Relaxed crystal structures

Cu2IrO5 (P-3m1), relaxed in r2SCAN:
{"group": "P-3m1", "cell": {"a": 3.021, "c": 11.028}, "sites": [["Cu", "2d", "1/3", "2/3", 0.3877], ["Ir", "1a", 0, 0, 0], ["O", "1b", 0, 0, 0.5], ["O", "2d", "1/3", "2/3", 0.0861], ["O", "2d", "1/3", "2/3", 0.6902]]}

Cu2IrO5 (Cmmm), relaxed in r2SCAN:
{"group": "Cmmm", "cell": {"a": 6.988, "b": 9.795, "c": 5.946}, "sites": [["Ir", "4e", 0.25, 0.25, 0], ["Cu", "4f", 0.25, 0.25, 0.5], ["Cu", "4k", 0, 0, 0.2514], ["O", "16r", 0.1874, 0.1323, 0.2577], ["O", "4i", 0, 0.3232, 0]]}

Cu2IrO5 (P-1), relaxed in r2SCAN:
{"group": "P-1", "cell": {"a": 5.39, "b": 5.263, "c": 7.096, "alpha": 86.35, "beta": 107.56, "gamma": 63.95}, "sites": [["Ir", "2i", 0.2427, 0.3688, 0.2182], ["Cu", "2i", 0.7223, 0.6444, 0.2861], ["Cu", "1a", 0, 0, 0], ["Cu", "1b", 0, 0, 0.5], ["O", "2i", 0.037, 0.7702, 0.2404], ["O", "2i", 0.1866, 0.5417, 0.9422], ["O", "2i", 0.1704, 0.2597, 0.4521], ["O", "2i", 0.3591, 0.9938, 0.1555], ["O", "2i", 0.621, 0.3256, 0.3405]]}

Cu2IrO5 (C2/c), relaxed in r2SCAN:
{"group": "C2/c", "cell": {"a": 14.228, "b": 4.436, "c": 5.344, "beta": 103.75}, "sites": [["Ir", "4c", 0.25, 0.25, 0], ["Cu", "8f", 0.4336, 0.2492, 0.4411], ["O", "8f", 0.3056, 0.504, 0.7929], ["O", "8f", 0.3769, 0.0499, 0.1153], ["O", "4e", 0, 0.0286, 0.25]]}

Cu2IrO5 (P21/c), relaxed in r2SCAN:
{"group": "P2_1/c", "cell": {"a": 14.114, "b": 4.497, "c": 5.323, "beta": 103.93}, "sites": [["Cu", "2a", 0, 0, 0], ["Cu", "2d", 0.5, 0, 0.5], ["Cu", "4e", 0.3707, -0.0049, 0.8824], ["Ir", "4e", 0.1841, 0.0021, 0.438], ["O", "4e", 0.0582, 0.1884, 0.3343], ["O", "4e", 0.1285, 0.704, 0.6157], ["O", "4e", 0.2374, 0.2895, 0.2562], ["O", "4e", 0.3136, 0.8035, 0.5506], ["O", "4e", 0.4386, 0.2725, 0.6983]]}

Cu2IrO5 (Pnna), relaxed in r2SCAN:
{"group": "Pnna", "cell": {"a": 5.333, "b": 13.824, "c": 4.433}, "sites": [["Ir", "4d", 0.3341, 0.25, 0.25], ["Cu", "8e", 0.0168, 0.0661, 0.2514], ["O", "8e", 0.5822, 0.1945, 1.0003], ["O", "8e", 0.3058, 0.1233, 0.4526], ["O", "4c", 0.25, 0, 0.9735]]}

Cu2IrO5 (C2/c), relaxed in r2SCAN:
{"group": "C2/c", "cell": {"a": 68.513, "b": 4.518, "c": 5.326, "beta": 96}, "sites": [["Ir", "4c", 0.25, 0.25, 0], ["Ir", "8f", 0.324, 0.2503, 0.7445], ["Ir", "8f", 0.3979, 0.2522, 0.4877], ["Cu", "8f", 0.287, 0.2499, 0.3723], ["Cu", "8f", 0.361, 0.2481, 0.1164], ["Cu", "8f", 0.4353, 0.2455, 0.8641], ["Cu", "8f", 0.4612, 0.2487, 0.431], ["Cu", "8f", 0.487, 0.249, 0.9783], ["O", "8f", 0.261, 0.556, 0.8105], ["O", "8f", 0.2754, 0.0637, 0.0565], ["O", "8f", 0.2986, 0.4365, 0.688], ["O", "8f", 0.313, 0.9444, 0.9343], ["O", "8f", 0.335, 0.5557, 0.5549], ["O", "8f", 0.3493, 0.0632, 0.8018], ["O", "8f", 0.3725, 0.4362, 0.4314], ["O", "8f", 0.3869, 0.9527, 0.6849], ["O", "8f", 0.4085, 0.5409, 0.2875], ["O", "8f", 0.424, 0.0545, 0.5524], ["O", "8f", 0.4489, 0.5191, 0.655], ["O", "8f", 0.4742, 0.9904, 0.2055], ["O", "4e", 0, 0.9933, 0.25]]}

CuIrO4 (P21/c), relaxed in r2SCAN:
{"group": "P2_1/c", "cell": {"a": 5.281, "b": 4.434, "c": 5.5, "beta": 108.32}, "sites": [["Cu", "2a", 0, 0, 0], ["Ir", "2d", 0.5, 0, 0.5], ["O", "4e", 0.1633, 0.1941, 0.3806], ["O", "4e", 0.3508, 0.7026, 0.6673]]}

Cu2IrO5 (P1), relaxed in r2SCAN:
{"group": "P1", "cell": {"a": 34.577, "b": 4.499, "c": 5.305, "alpha": 89.54, "beta": 95.04, "gamma": 86.65}, "sites": [["Ir", "1a", 0, 0, 0], ["Ir", "1a", 0.0742, 0.9639, 0.3754], ["Ir", "1a", 0.9257, 0.0365, 0.625], ["Ir", "1a", 0.1485, 0.9278, 0.7503], ["Ir", "1a", 0.8516, 0.073, 0.2493], ["Ir", "1a", 0.2225, 0.8878, 0.1315], ["Ir", "1a", 0.7769, 0.1125, 0.8762], ["Ir", "1a", 0.2984, 0.8562, 0.5063], ["Ir", "1a", 0.7026, 0.1424, 0.4979], ["Ir", "1a", 0.2979, 0.3541, 0.9978], ["Cu", "1a", 0, 0.5, 0.5003], ["Cu", "1a", 0.0743, 0.464, 0.8754], ["Cu", "1a", 0.9259, 0.5364, 0.1251], ["Cu", "1a", 0.1482, 0.4271, 0.2505], ["Cu", "1a", 0.8516, 0.574, 0.7509], ["Cu", "1a", 0.2222, 0.3889, 0.6263], ["Cu", "1a", 0.7777, 0.6103, 0.3766], ["Cu", "1a", 0.7033, 0.6423, 0.0111], ["Cu", "1a", 0.3724, 0.8068, 0.8713], ["Cu", "1a", 0.3717, 0.3145, 0.3741], ["Cu", "1a", 0.6298, 0.1869, 0.128], ["Cu", "1a", 0.6317, 0.6856, 0.6366], ["Cu", "1a", 0.424, 0.7842, 0.4329], ["Cu", "1a", 0.4239, 0.2869, 0.934], ["Cu", "1a", 0.579, 0.2165, 0.5662], ["Cu", "1a", 0.5798, 0.7078, 0.0672], ["Cu", "1a", 0.4756, 0.7604, 0.9775], ["Cu", "1a", 0.4757, 0.2623, 0.4778], ["Cu", "1a", 0.5275, 0.2385, 0.0188], ["Cu", "1a", 0.5274, 0.7372, 0.5185], ["O", "1a", 0.0212, 0.2967, 0.8197], ["O", "1a", 0.0221, 0.1706, 0.3179], ["O", "1a", 0.052, 0.7926, 0.0583], ["O", "1a", 0.0532, 0.6677, 0.5567], ["O", "1a", 0.0964, 0.135, 0.6923], ["O", "1a", 0.0953, 0.2592, 0.1938], ["O", "1a", 0.1274, 0.6322, 0.9324], ["O", "1a", 0.1262, 0.7565, 0.4335], ["O", "1a", 0.1696, 0.2239, 0.568], ["O", "1a", 0.1714, 0.1028, 0.0661], ["O", "1a", 0.2009, 0.7237, 0.8086], ["O", "1a", 0.201, 0.5925, 0.3061], ["O", "1a", 0.2456, 0.0604, 0.4466], ["O", "1a", 0.2464, 0.1895, 0.9522], ["O", "1a", 0.2755, 0.5626, 0.6942], ["O", "1a", 0.275, 0.6738, 0.195], ["O", "1a", 0.3183, 0.1452, 0.3053], ["O", "1a", 0.3189, 0.0497, 0.8044], ["O", "1a", 0.3497, 0.6365, 0.5656], ["O", "1a", 0.349, 0.5264, 0.0627], ["O", "1a", 0.3996, 0.0625, 0.6608], ["O", "1a", 0.3993, 0.0222, 0.1576], ["O", "1a", 0.4496, 0.5123, 0.207], ["O", "1a", 0.4501, 0.5347, 0.7054], ["O", "1a", 0.5017, 0.0084, 0.7482], ["O", "1a", 0.5012, 0.9915, 0.2477], ["O", "1a", 0.9787, 0.7035, 0.1806], ["O", "1a", 0.9779, 0.8297, 0.6822], ["O", "1a", 0.948, 0.2074, 0.9421], ["O", "1a", 0.9468, 0.3322, 0.4438], ["O", "1a", 0.9035, 0.8649, 0.3082], ["O", "1a", 0.9048, 0.7403, 0.8063], ["O", "1a", 0.8729, 0.3696, 0.0699], ["O", "1a", 0.8738, 0.2445, 0.5674], ["O", "1a", 0.8301, 0.7793, 0.4327], ["O", "1a", 0.8293, 0.9012, 0.934], ["O", "1a", 0.7995, 0.2816, 0.1913], ["O", "1a", 0.7987, 0.4009, 0.692], ["O", "1a", 0.7545, 0.9362, 0.5619], ["O", "1a", 0.7566, 0.8116, 0.0564], ["O", "1a", 0.7247, 0.4371, 0.3257], ["O", "1a", 0.7258, 0.3301, 0.8153], ["O", "1a", 0.682, 0.8878, 0.7118], ["O", "1a", 0.6834, 0.9545, 0.2057], ["O", "1a", 0.6516, 0.3676, 0.4367], ["O", "1a", 0.649, 0.4818, 0.9471], ["O", "1a", 0.6037, 0.9318, 0.3445], ["O", "1a", 0.6029, 0.9826, 0.8452], ["O", "1a", 0.5532, 0.4893, 0.7903], ["O", "1a", 0.5529, 0.4624, 0.2917]]}

MgGaIrO5 (P-1), relaxed in r2SCAN:
{"group": "P-1", "cell": {"a": 5.528, "b": 5.146, "c": 7.109, "alpha": 88.68, "beta": 108.1, "gamma": 64.18}, "sites": [["Ir", "2i", 0.2346, 0.3721, 0.2193], ["Mg", "2i", 0.718, 0.6438, 0.2801], ["Ga", "1a", 0, 0, 0], ["Ga", "1b", 0, 0, 0.5], ["O", "2i", 0.0211, 0.7991, 0.2578], ["O", "2i", 0.1673, 0.5786, 0.9496], ["O", "2i", 0.166, 0.2534, 0.4445], ["O", "2i", 0.3589, 0.9944, 0.1428], ["O", "2i", 0.6139, 0.3313, 0.3418]]}

MgGaIrO5 (P-1), relaxed in r2SCAN:
{"group": "P-1", "cell": {"a": 6.808, "b": 4.873, "c": 5.355, "alpha": 90.23, "beta": 100.19, "gamma": 68.3}, "sites": [["Ir", "1d", 0.5, 0, 0], ["Ir", "1h", 0.5, 0.5, 0.5], ["Mg", "2i", 0.8805, 0.8122, 0.4465], ["Ga", "2i", 0.8805, 0.3011, 0.9374], ["O", "2i", 0.5943, 0.2682, 0.8305], ["O", "2i", 0.5903, 0.14, 0.33], ["O", "2i", 0.7999, 0.6847, 0.078], ["O", "2i", 0.7983, 0.4941, 0.589], ["O", "2i", -0.0068, 0.0618, 0.2377]]}

Cu2IrO5 (C2/c), relaxed in r2SCAN:
{"group": "C2/c", "cell": {"a": 12.682, "b": 4.801, "c": 5.287, "beta": 100.9}, "sites": [["Cu", "8f", 0.0578, 0.2491, 0.5622], ["Ir", "4c", 0.25, 0.25, 0], ["O", "4e", 0, 0.0544, 0.25], ["O", "8f", 0.1014, 0.4089, 0.9124], ["O", "8f", 0.2029, 0.0693, 0.6655]]}
